Relaxed structures from a DFT study of these cases:
- tetrakis(dimethylamido)titanium adsorbed on a full inhibitor layer of acetic acid (bound by AcOH + OH* → C2H3O2* + H2O; 4.1 per nm²) on amorphous TiO2 with 4.1 OH per nm²
- the reaction [C2H3O2]* + Ti(NMe2)4 → NMe2* + [C2H3O2]Ti(NMe2)3* (Ti(NMe2)4 = tetrakis(dimethylamido)titanium) at a full inhibitor layer of acetic acid (bound by AcOH + OH* → C2H3O2* + H2O; 4.1 per nm²) on amorphous TiO2 with 4.1 OH per nm²
- tetrakis(dimethylamido)titanium adsorbed on a full inhibitor layer of acetic acid (bound by AcOH + OH* → C2H3O2* + H2O; 4.1 per nm²), less one molecule per cell, on amorphous TiO2 with 4.1 OH per nm²
- the reaction O-H* + Ti(NMe2)4 → O-Ti(NMe2)3* + HNMe2 (Ti(NMe2)4 = tetrakis(dimethylamido)titanium) at a full inhibitor layer of acetic acid (bound by AcOH + OH* → C2H3O2* + H2O; 4.1 per nm²), less one molecule per cell, on amorphous TiO2 with 4.1 OH per nm²

They can include metastable forms and reference structures, such as a clean host or a free molecule. Learned potentials proposed many of the starting structures, and made any amorphous part.

A slab (C10H16O80Ti36), relaxed in r2SCAN+rVV10 with the first 47 atoms held:
142
Lattice="13 0 0 -6.5 11.2583 0 0 0 27.5" pbc="T T F"
O 7.145 3.862 6
O -3.152 5.491 6.403
O 4.19 3.112 6.476
O 3.922 0.177 6.751
Ti 8.773 4.061 6.781
O -2.293 8.465 6.923
O 9.6 2.466 7.042
Ti 5.65 3.967 7.069
Ti -2.344 6.75 7.476
Ti 3.905 1.723 7.724
O 5.365 5.664 7.66
Ti -2.189 10.043 7.885
O -0.652 6.258 7.987
Ti 9.406 1.253 8.396
O 8.118 4.448 8.43
O 4.618 8.38 8.356
O 4.009 11.092 8.418
O 5.609 2.754 8.466
O 7.615 0.843 8.588
O 2.293 1.978 8.579
O -0.467 9.516 8.633
O -3.709 9.711 8.83
Ti 5.281 6.845 9.042
O 4.681 0.531 9.054
O -3.212 6.684 9.059
O 7.301 7.459 9.077
O 1.489 4.777 9.332
O 6.505 10.214 9.357
Ti 4.756 9.804 9.48
Ti 6.247 1.338 9.596
Ti 8.244 5.801 9.605
Ti 0.101 5.889 9.558
Ti -5.105 9.102 9.731
O 9.809 2.031 9.945
O 3.756 6.204 9.909
Ti 1.299 1.832 10.098
Ti 0.307 9.35 10.187
O 2.165 9.78 10.227
O -0.526 1.768 10.281
O 6.402 5.481 10.282
O 0.693 7.411 10.531
Ti 2.87 4.807 10.566
O -1.097 5.112 10.661
O 4.293 3.589 10.766
O 5.373 8.192 10.752
O -0.17 11.157 10.923
O 1.778 0.325 10.963
O 8.953 4.97 11.125
Ti 10.961 1.423 11.194
O 6.765 2.584 11.18
O 4.35 10.741 11.241
O 1.825 3.091 11.312
O -1.356 8.939 11.301
Ti 5.791 4.271 11.449
O -4.363 8.711 11.395
Ti -2.414 4.834 11.858
Ti 2.64 10.224 11.931
O 1.96 5.509 12.095
O 8.821 0.8 12.213
O 10.858 2.941 12.256
O 4.697 5.743 12.294
Ti 1.564 7.328 12.276
Ti -2.834 8.533 12.291
O 0.93 9.33 12.336
Ti 5.17 7.675 12.423
O 3.156 8.159 12.355
O -2.459 6.702 12.495
Ti 2.321 0.202 12.73
Ti -0.678 10.369 12.678
Ti 7.473 1.862 12.794
O -2.583 10.538 12.785
O 6.856 7.231 12.975
Ti 1.829 3.512 13.167
O 6.113 4.031 13.407
O 6.306 0.704 13.479
O 5.532 9.3 13.502
O 11.442 0.946 13.604
O 2.307 1.79 13.583
O 0.18 3.719 13.71
O -5.183 10.403 13.699
O -2.271 4.689 13.791
O -3.709 8.17 14.039
Ti 7.448 8.587 14.03
O 3.017 10.064 13.982
Ti -1.429 2.844 14.12
Ti 4.637 5.152 14.066
O 1.233 7.357 14.106
O -0.896 9.063 14.111
O 8.191 2.714 14.303
O 3.121 4.289 14.285
Ti -3.011 6.322 14.331
O 4.276 7.051 14.374
Ti 4.768 10.651 14.529
O 8.371 5.614 14.792
Ti 2.929 8.383 14.826
Ti 7.208 4.288 15.144
Ti -0.275 7.864 15.277
O -1.713 6.817 15.488
O 0.016 2.026 15.552
O 10.565 2.861 15.608
O 5.725 5.444 15.624
H 4.058 1.043 15.678
O 5.827 2.754 15.74
O 6.874 8.109 15.706
H -1.343 10.903 15.833
O 6.18 11.08 15.802
O 4.279 8.976 15.902
C 0.332 0.913 15.999
O 1.408 9.164 15.988
O 10.074 0.296 16.14
C 6.07 1.566 16.061
Ti 8.919 2.28 16.107
Ti 5.332 7.333 16.136
C 4.912 0.634 16.211
O 7.247 1.11 16.285
O 2.889 6.878 16.408
H -4.363 11.186 16.499
O 0.709 6.472 16.558
O 8.106 3.725 16.678
C 1.902 6.14 16.74
C 1.546 0.769 16.863
H 2.135 1.681 16.862
H 1.543 4.068 16.941
O -0.467 8.927 17.033
C 0.736 9.292 17.074
H 4.665 0.536 17.272
H 3.229 4.541 17.306
C 10.208 0.506 17.392
C 2.181 4.823 17.401
H 1.24 0.523 17.882
O 9.539 1.462 17.889
O 5.381 7.162 17.937
H 4.854 10.008 17.868
H 1.376 10.902 18.249
C 1.356 9.811 18.311
C 4.604 10.978 18.284
H 12.023 0.295 18.416
H 2.38 9.447 18.381
H 1.902 4.889 18.455
H 4.777 6.62 18.452
H 0.769 9.513 19.176
H 4.138 10.898 19.265

A slab (C10H16O80Ti36), relaxed in r2SCAN+rVV10 with the first 47 atoms held:
142
Lattice="13 0 0 -6.5 11.2583 0 0 0 27.5" pbc="T T F"
O 7.145 3.862 6
O -3.152 5.491 6.403
O 4.19 3.112 6.476
O 3.922 0.177 6.751
Ti 8.773 4.061 6.781
O -2.293 8.465 6.923
O 9.6 2.466 7.042
Ti 5.65 3.967 7.069
Ti -2.344 6.75 7.476
Ti 3.905 1.723 7.724
O 5.365 5.664 7.66
Ti -2.189 10.043 7.885
O -0.652 6.258 7.987
Ti 9.406 1.253 8.396
O 8.118 4.448 8.43
O 4.618 8.38 8.356
O 4.009 11.092 8.418
O 5.609 2.754 8.466
O 7.615 0.843 8.588
O 2.293 1.978 8.579
O -0.467 9.516 8.633
O -3.709 9.711 8.83
Ti 5.281 6.845 9.042
O 4.681 0.531 9.054
O -3.212 6.684 9.059
O 7.301 7.459 9.077
O 1.489 4.777 9.332
O 6.505 10.214 9.357
Ti 4.756 9.804 9.48
Ti 6.247 1.338 9.596
Ti 8.244 5.801 9.605
Ti 0.101 5.889 9.558
Ti -5.105 9.102 9.731
O 9.809 2.031 9.945
O 3.756 6.204 9.909
Ti 1.299 1.832 10.098
Ti 0.307 9.35 10.187
O 2.165 9.78 10.227
O -0.526 1.768 10.281
O 6.402 5.481 10.282
O 0.693 7.411 10.531
Ti 2.87 4.807 10.566
O -1.097 5.112 10.661
O 4.293 3.589 10.766
O 5.373 8.192 10.752
O -0.17 11.157 10.923
O 1.778 0.325 10.963
O 8.953 4.971 11.125
Ti 10.961 1.423 11.194
O 6.764 2.584 11.181
O 4.351 10.741 11.241
O 1.825 3.091 11.312
O -1.357 8.939 11.299
O -4.363 8.711 11.394
Ti 5.79 4.271 11.451
Ti -2.414 4.834 11.858
Ti 2.642 10.222 11.93
O 1.96 5.509 12.095
O 8.821 0.798 12.212
O 10.857 2.941 12.255
O 4.696 5.743 12.294
Ti 1.565 7.328 12.276
Ti -2.833 8.533 12.29
O 0.93 9.329 12.336
Ti 5.169 7.675 12.423
O 3.156 8.159 12.35
O -2.458 6.701 12.495
Ti 2.321 0.201 12.729
Ti -0.678 10.369 12.679
Ti 7.473 1.86 12.794
O -2.582 10.538 12.785
O 6.855 7.23 12.976
Ti 1.829 3.511 13.167
O 6.111 4.033 13.408
O 6.307 0.702 13.48
O 5.532 9.299 13.502
O 11.439 0.946 13.604
O 2.307 1.788 13.582
O 0.178 3.719 13.707
O -5.183 10.402 13.699
O -2.273 4.687 13.791
O -3.709 8.168 14.039
Ti 7.448 8.586 14.031
O 3.017 10.062 13.982
Ti -1.43 2.845 14.12
Ti 4.635 5.153 14.067
O 1.236 7.358 14.107
O -0.897 9.059 14.11
O 8.189 2.713 14.302
O 3.12 4.289 14.286
Ti -3.011 6.321 14.332
O 4.273 7.052 14.375
Ti 4.769 10.65 14.531
O 8.37 5.613 14.793
Ti 2.926 8.384 14.83
Ti 7.205 4.289 15.145
Ti -0.275 7.861 15.276
O 0.012 2.028 15.549
O -1.713 6.814 15.489
H 4.064 1.026 15.645
O 10.563 2.862 15.607
O 5.723 5.445 15.624
O 5.824 2.754 15.738
O 6.875 8.107 15.707
O 6.182 11.083 15.802
O 4.28 8.979 15.902
H -1.336 10.894 15.86
C 0.332 0.917 15.998
O 1.406 9.164 15.99
O 10.073 0.297 16.141
C 6.068 1.566 16.058
Ti 8.917 2.279 16.106
Ti 5.331 7.335 16.136
C 4.908 0.634 16.206
O 7.244 1.109 16.284
O 2.89 6.882 16.415
O 0.712 6.466 16.556
H -4.386 11.168 16.553
O 8.105 3.724 16.677
C 1.905 6.14 16.743
H 2.154 1.682 16.818
C 1.544 0.784 16.867
H 1.524 4.074 16.99
O -0.469 8.921 17.035
C 0.733 9.29 17.076
H 4.638 0.565 17.264
H 3.229 4.531 17.284
C 10.206 0.506 17.394
C 2.189 4.827 17.412
H 1.231 0.609 17.899
O 9.538 1.463 17.89
O 5.367 7.179 17.94
H 4.838 10.001 17.874
H 1.366 10.904 18.248
C 1.35 9.813 18.313
C 4.6 10.976 18.285
H 12.027 0.283 18.407
H 2.377 9.455 18.383
H 1.953 4.914 18.475
H 4.715 6.693 18.452
H 0.766 9.514 19.179
H 4.14 10.908 19.27

A slab (C18H40N4O80Ti37), relaxed in r2SCAN+rVV10 with the first 47 atoms held:
179
Lattice="13 0 0 -6.5 11.2583 0 0 0 30" pbc="T T F"
O 7.145 3.862 6
O -3.152 5.491 6.403
O 4.19 3.112 6.476
O 3.922 0.177 6.751
Ti 8.773 4.061 6.781
O -2.293 8.465 6.923
O 9.6 2.466 7.042
Ti 5.65 3.967 7.069
Ti -2.344 6.75 7.475
Ti 3.905 1.723 7.724
O 5.365 5.664 7.66
Ti -2.189 10.043 7.885
O -0.652 6.258 7.987
Ti 9.406 1.253 8.396
O 8.118 4.448 8.43
O 4.618 8.38 8.356
O 4.009 11.092 8.418
O 5.609 2.754 8.466
O 7.615 0.843 8.588
O 2.293 1.978 8.579
O -0.467 9.516 8.633
O -3.709 9.711 8.83
Ti 5.281 6.845 9.042
O 4.681 0.531 9.054
O -3.212 6.684 9.059
O 7.301 7.459 9.077
O 1.489 4.777 9.332
O 6.505 10.214 9.357
Ti 4.756 9.804 9.48
Ti 6.247 1.338 9.596
Ti 8.244 5.801 9.605
Ti 0.101 5.889 9.558
Ti -5.105 9.102 9.731
O 9.809 2.031 9.945
O 3.756 6.204 9.909
Ti 1.299 1.832 10.098
Ti 0.307 9.35 10.187
O 2.165 9.78 10.227
O -0.526 1.768 10.281
O 6.402 5.481 10.282
O 0.693 7.411 10.531
Ti 2.87 4.807 10.566
O -1.097 5.112 10.661
O 4.293 3.589 10.766
O 5.373 8.192 10.752
O -0.17 11.157 10.923
O 1.778 0.325 10.963
O 8.954 4.963 11.121
Ti 10.958 1.404 11.185
O 6.765 2.588 11.179
O 4.363 10.727 11.241
O 1.828 3.09 11.309
O -1.357 8.938 11.301
O -4.382 8.703 11.398
Ti 5.782 4.282 11.455
Ti -2.413 4.815 11.851
Ti 2.658 10.155 11.93
O 1.952 5.504 12.101
O 8.835 0.745 12.223
O 3.149 8.139 12.205
O 10.848 2.916 12.256
O 4.676 5.759 12.295
Ti 1.566 7.331 12.291
Ti -2.844 8.525 12.276
O 0.928 9.32 12.338
Ti 5.148 7.689 12.425
O -2.458 6.693 12.479
Ti 2.321 0.208 12.733
Ti -0.685 10.361 12.682
Ti 7.485 1.812 12.753
O -2.59 10.526 12.783
O 6.829 7.227 12.991
Ti 1.82 3.523 13.163
O 6.088 4.079 13.405
O 6.292 0.697 13.469
O 5.532 9.302 13.527
O 11.399 0.917 13.638
O 2.311 1.8 13.58
O 0.16 3.705 13.676
O -5.185 10.416 13.706
O -2.275 4.678 13.781
O -3.7 8.165 14.021
Ti 7.45 8.592 14.022
O 3.023 9.949 14.03
Ti -1.447 2.831 14.118
Ti 4.596 5.211 14.081
O 1.257 7.39 14.148
O -0.877 9.086 14.139
O 8.172 2.703 14.25
O 3.105 4.306 14.297
Ti -3.008 6.32 14.309
O 4.21 7.082 14.393
Ti 4.752 10.628 14.565
O 8.374 5.603 14.775
Ti 2.919 8.364 15.027
Ti 7.178 4.293 15.063
Ti -0.271 7.868 15.29
O -0.039 2.047 15.52
O -1.708 6.809 15.464
H 4.027 1.014 15.572
O 10.525 2.861 15.599
O 5.739 5.458 15.624
O 5.789 2.753 15.68
O 6.95 8.125 15.709
H -1.38 10.888 15.845
O 6.166 11.105 15.842
C 0.3 0.951 15.997
C 6.026 1.564 16.002
O 4.316 8.96 16.022
Ti 8.877 2.265 16.052
O 1.393 9.161 16.141
O 10.014 0.294 16.151
C 4.862 0.637 16.158
O 7.198 1.101 16.234
Ti 5.422 7.34 16.224
O 2.859 6.833 16.52
H 2.196 1.712 16.571
O 8.062 3.71 16.634
O 0.664 6.492 16.61
C 1.841 6.13 16.834
H -4.489 11.194 16.779
C 1.525 0.907 16.856
H 2.777 4.231 16.921
O -0.556 8.919 17.051
H 4.572 0.601 17.212
C 0.633 9.31 17.166
C 10.106 0.509 17.408
H 8.492 6.2 17.449
C 2.072 4.815 17.513
H 1.132 4.278 17.618
H 1.229 1.056 17.898
O 9.431 1.477 17.875
H -3.078 7.117 17.918
O 5.603 7.139 17.95
H 4.841 4.644 17.959
H 4.698 9.994 17.955
H 7.173 4.598 18.107
C 9.198 6.366 18.266
H -5.341 9.32 18.308
H 1.218 10.982 18.283
C 4.473 10.989 18.326
H 11.913 0.279 18.415
H 9.754 5.426 18.417
C 1.147 9.901 18.421
H 5.402 3.04 18.471
H 2.521 4.986 18.493
H 2.146 9.514 18.622
C 5.338 4.099 18.757
N 6.661 4.681 18.985
H 0.47 9.682 19.243
H -5.908 10.712 19.239
C -5.472 9.708 19.322
H 4.021 10.967 19.316
N 8.521 6.819 19.462
H 7.517 2.842 19.63
Ti 6.612 6.969 19.573
H 4.75 4.176 19.673
H -4.472 9.838 19.77
C 7.406 3.881 19.964
H 8.394 4.314 20.113
H -2.824 7.986 20.06
N 6.684 8.845 20.114
H 3.902 6.694 20.152
C -3.559 7.278 20.472
H 6.87 3.895 20.914
H -2.985 6.443 20.908
H 5.757 10.447 21.132
N 5.713 6.421 21.172
C 4.27 6.479 21.161
H -4.096 7.774 21.284
C 6.275 9.494 21.331
H 3.817 5.529 21.488
H 3.886 7.266 21.83
H 5.604 8.857 21.904
H 7.136 9.745 21.976
H 7.351 6.154 22.44
C 6.261 6.176 22.479
H 5.922 5.209 22.885
H 5.961 6.949 23.205

A slab (C16H33N3O80Ti37), relaxed in r2SCAN+rVV10 with the first 47 atoms held:
169
Lattice="13 0 0 -6.5 11.2583 0 0 0 30" pbc="T T F"
O 7.145 3.862 6
O -3.152 5.491 6.403
O 4.19 3.112 6.476
O 3.922 0.177 6.751
Ti 8.773 4.061 6.781
O -2.293 8.465 6.923
O 9.6 2.466 7.042
Ti 5.65 3.967 7.07
Ti -2.344 6.75 7.475
Ti 3.905 1.723 7.724
O 5.365 5.664 7.66
Ti -2.189 10.043 7.885
O -0.652 6.258 7.987
Ti 9.406 1.253 8.396
O 8.118 4.448 8.43
O 4.618 8.38 8.356
O 4.009 11.092 8.418
O 5.609 2.754 8.466
O 7.615 0.843 8.588
O 2.293 1.978 8.579
O -0.467 9.516 8.633
O -3.709 9.711 8.83
Ti 5.281 6.845 9.042
O 4.681 0.531 9.054
O -3.212 6.684 9.059
O 7.301 7.459 9.077
O 1.489 4.777 9.332
O 6.505 10.214 9.357
Ti 4.756 9.804 9.48
Ti 6.247 1.338 9.596
Ti 8.244 5.801 9.605
Ti 0.101 5.889 9.558
Ti -5.105 9.102 9.731
O 9.809 2.031 9.945
O 3.756 6.204 9.909
Ti 1.299 1.832 10.098
Ti 0.307 9.35 10.187
O 2.165 9.78 10.227
O -0.526 1.768 10.281
O 6.402 5.481 10.282
O 0.693 7.411 10.531
Ti 2.87 4.807 10.566
O -1.097 5.112 10.661
O 4.293 3.589 10.766
O 5.373 8.192 10.752
O -0.17 11.157 10.923
O 1.778 0.325 10.963
O 8.954 4.967 11.124
Ti 10.96 1.418 11.191
O 6.764 2.584 11.182
O 4.354 10.738 11.241
O 1.825 3.09 11.314
O -1.356 8.939 11.303
O -4.374 8.711 11.4
Ti 5.788 4.275 11.452
Ti -2.413 4.826 11.856
Ti 2.647 10.202 11.929
O 1.956 5.507 12.098
O 8.826 0.784 12.217
O 10.86 2.932 12.259
O 4.686 5.739 12.29
Ti 1.565 7.328 12.278
O 3.15 8.155 12.289
Ti -2.838 8.531 12.285
O 0.928 9.327 12.337
Ti 5.16 7.673 12.421
O -2.455 6.699 12.486
Ti 2.323 0.203 12.731
Ti -0.678 10.367 12.683
Ti 7.479 1.847 12.782
O -2.583 10.531 12.787
O 6.844 7.217 12.972
Ti 1.834 3.512 13.17
O 6.115 4.055 13.41
O 6.304 0.703 13.479
O 5.533 9.299 13.495
O 11.434 0.938 13.622
O 2.321 1.791 13.583
O 0.182 3.705 13.714
O -5.184 10.411 13.702
O -2.265 4.686 13.787
O -3.7 8.169 14.033
Ti 7.447 8.585 14.01
O 3.021 10.031 13.99
Ti -1.426 2.835 14.124
Ti 4.627 5.175 14.073
O 1.246 7.37 14.123
O -0.882 9.073 14.131
O 8.193 2.716 14.287
O 3.122 4.294 14.291
Ti -2.996 6.324 14.322
O 4.243 7.062 14.358
Ti 4.767 10.635 14.537
O 8.387 5.623 14.803
Ti 2.928 8.374 14.881
Ti 7.208 4.301 15.118
Ti -0.261 7.868 15.287
O -1.699 6.811 15.485
O 0.015 2.015 15.562
O 10.566 2.87 15.612
O 5.736 5.458 15.626
H 4.05 1.06 15.668
O 5.823 2.769 15.733
O 6.895 8.12 15.679
O 6.17 11.071 15.822
O 4.297 8.983 15.928
H -1.36 10.916 15.867
C 0.325 0.902 16.013
O 1.403 9.169 16.037
O 10.056 0.303 16.148
C 6.062 1.581 16.058
Ti 8.913 2.282 16.084
C 4.896 0.658 16.218
Ti 5.355 7.344 16.176
O 7.236 1.117 16.28
O 2.898 6.894 16.43
H -4.361 11.187 16.497
O 0.721 6.483 16.595
O 8.103 3.726 16.66
C 1.916 6.161 16.785
C 1.539 0.756 16.879
H 2.12 1.674 16.896
H -3.775 7.86 17.003
H 1.567 4.095 17.057
O -0.49 8.925 17.051
C 0.71 9.299 17.109
H 4.638 0.589 17.279
C 10.182 0.517 17.4
H 3.26 4.595 17.379
C 2.211 4.866 17.479
H -3.115 5.523 17.608
H 1.233 0.486 17.892
O 9.519 1.481 17.89
O 5.462 7.19 17.928
H 4.789 9.999 17.897
H 5.933 4.372 18.043
C -4.081 7.99 18.048
H -4.904 8.715 18.056
H 1.356 10.924 18.261
C 4.565 10.981 18.301
H 11.998 0.276 18.422
C 1.305 9.837 18.351
H 1.959 4.969 18.537
H 2.317 9.448 18.462
C 9.552 5.735 18.632
N 8.507 6.734 18.648
H -3.232 8.428 18.592
H 6.661 3.159 19.094
C 5.95 3.998 19.069
H 9.191 4.806 19.072
H -2.571 6.082 19.196
H 0.687 9.574 19.206
H 4.948 3.605 19.301
Ti 6.726 6.74 19.258
H 4.097 10.925 19.283
N 6.326 5.044 20.001
H 4.595 7.587 20.685
N 6.654 8.004 20.673
H -4.369 8.637 20.861
H 5 9.27 21.061
H -5.575 9.911 21.146
C 5.322 8.226 21.196
C 7.65 8.842 21.288
C 6.282 4.616 21.377
H 6.978 3.784 21.556
H 5.277 4.262 21.656
H 6.556 5.438 22.039
H 5.267 7.999 22.271
H 7.706 8.668 22.373

A slab (C18H40N4O80Ti37), relaxed in r2SCAN+rVV10 with the first 47 atoms held:
179
Lattice="13 0 0 -6.5 11.2583 0 0 0 30" pbc="T T F"
O 7.145 3.862 6
O -3.152 5.491 6.403
O 4.19 3.112 6.476
O 3.922 0.177 6.751
Ti 8.773 4.061 6.781
O -2.293 8.465 6.923
O 9.6 2.466 7.042
Ti 5.65 3.967 7.07
Ti -2.344 6.75 7.475
Ti 3.905 1.723 7.724
O 5.365 5.664 7.66
Ti -2.189 10.043 7.885
O -0.652 6.258 7.987
Ti 9.406 1.253 8.396
O 8.118 4.448 8.43
O 4.618 8.38 8.356
O 4.009 11.092 8.418
O 5.609 2.754 8.466
O 7.615 0.843 8.588
O 2.293 1.978 8.579
O -0.467 9.516 8.633
O -3.709 9.711 8.83
Ti 5.281 6.845 9.042
O 4.681 0.531 9.054
O -3.212 6.684 9.059
O 7.301 7.459 9.077
O 1.489 4.777 9.332
O 6.505 10.214 9.357
Ti 4.756 9.804 9.48
Ti 6.247 1.338 9.596
Ti 8.244 5.801 9.605
Ti 0.101 5.889 9.558
Ti -5.105 9.102 9.731
O 9.809 2.031 9.945
O 3.756 6.204 9.909
Ti 1.299 1.832 10.098
Ti 0.307 9.35 10.187
O 2.165 9.78 10.227
O -0.526 1.768 10.281
O 6.402 5.481 10.282
O 0.693 7.411 10.531
Ti 2.87 4.807 10.566
O -1.097 5.112 10.661
O 4.293 3.589 10.766
O 5.373 8.192 10.752
O -0.17 11.157 10.923
O 1.778 0.325 10.963
O 6.798 2.556 11.105
O 8.956 4.978 11.134
Ti 10.959 1.456 11.205
O 4.339 10.77 11.241
O 1.824 3.096 11.329
O -1.363 8.931 11.269
Ti 5.828 4.192 11.405
O -4.331 8.734 11.406
Ti -2.419 4.879 11.877
Ti 2.606 10.356 11.917
O 8.767 0.872 12.146
O 2.023 5.515 12.117
O 10.94 3.001 12.246
Ti 1.571 7.331 12.249
Ti -2.788 8.548 12.311
O 0.931 9.347 12.343
O 4.852 5.691 12.383
Ti 5.204 7.635 12.422
O 3.165 8.133 12.445
O -2.465 6.712 12.543
Ti -0.651 10.426 12.643
Ti 2.354 0.234 12.71
O -2.556 10.584 12.761
Ti 7.418 1.977 12.895
O 6.903 7.238 13.005
Ti 1.93 3.547 13.177
O 6.128 3.73 13.304
O 6.33 0.705 13.533
O 5.547 9.309 13.462
O 11.487 0.988 13.552
O 2.383 1.82 13.575
O 0.275 3.797 13.748
O -5.158 10.445 13.69
O -2.344 4.69 13.838
O 3.03 10.123 13.903
Ti 7.477 8.637 14.01
O -0.991 8.998 13.996
Ti -1.327 2.886 14.086
Ti 4.94 4.972 14.1
O 1.218 7.363 14.081
O -3.722 8.176 14.084
O 3.337 4.249 14.247
O 8.437 2.51 14.304
Ti -3.028 6.326 14.421
O 4.317 7.056 14.356
Ti 4.779 10.68 14.449
Ti 2.924 8.372 14.649
Ti -0.304 7.93 15.218
O 8.458 5.765 15.32
H 4.26 1.669 15.549
O 0.19 1.967 15.462
O -1.716 6.839 15.516
O 10.802 2.86 15.649
O 6.839 8.212 15.708
O 6.185 11.059 15.749
O 5.723 5.62 15.776
O 4.209 9.043 15.829
O 1.348 9.245 15.827
C 0.413 0.846 15.933
Ti 9.123 2.267 15.993
Ti 5.265 7.468 16.003
O 10.11 0.333 16.107
H 2.364 0.102 16.173
H 5.052 0.177 16.153
O 6.151 3.242 16.21
C 4.913 1.244 16.314
C 6.221 1.972 16.315
O 2.836 6.974 16.345
O 7.289 1.317 16.431
H 1.72 4.138 16.485
Ti 7.426 4.904 16.499
O 0.664 6.582 16.579
C 1.857 6.225 16.679
C 1.624 0.621 16.788
O -0.516 9.099 16.909
C 0.706 9.415 16.921
O 8.605 3.659 16.992
H 2.04 1.567 17.125
C 2.141 4.848 17.202
H 4.433 1.404 17.283
H 3.208 4.667 17.304
C 10.301 0.493 17.375
H 8.092 7.773 17.467
H -3.528 6.675 17.638
H -5.113 11.226 17.627
H 5.062 10.029 17.69
O 9.667 1.42 17.923
O 5.1 7.384 17.97
H 1.616 4.697 18.146
C 8.538 7.011 18.103
H 1.371 10.997 18.127
H 5.304 4.153 18.227
H 4.215 7.714 18.177
H 2.401 9.56 18.166
C 1.368 9.905 18.151
C 4.736 10.928 18.197
N 7.607 5.87 18.32
H 12.106 0.292 18.419
H 9.311 4.782 18.987
H 0.824 9.564 19.028
H -4.202 7.448 19.07
C 5.186 3.789 19.249
H 4.253 10.711 19.15
H 4.166 3.379 19.329
C 8.29 5.001 19.312
H 6.89 9.204 19.272
H 5.885 2.948 19.384
H 7.771 4.056 19.44
H 2.198 7.244 19.632
Ti 5.762 6.64 19.701
H 3.019 5.683 19.808
N 5.396 4.841 20.211
H 8.335 5.513 20.28
C 2.859 6.649 20.287
C 7.232 9.053 20.3
H -4.684 9.231 20.316
N 4.122 7.308 20.546
N 6.908 7.719 20.758
H 3.232 9.223 20.769
H 6.765 9.824 20.93
H 2.297 6.481 21.219
C 3.905 8.523 21.294
H 4.843 9.038 21.487
H 4.057 4.005 21.607
C 5.069 4.435 21.556
H 5.769 3.671 21.925
C 7.321 7.476 22.117
H 5.102 5.288 22.234
H 8.408 7.601 22.228
H 3.426 8.309 22.263
H 7.073 6.457 22.42
H 6.837 8.171 22.82
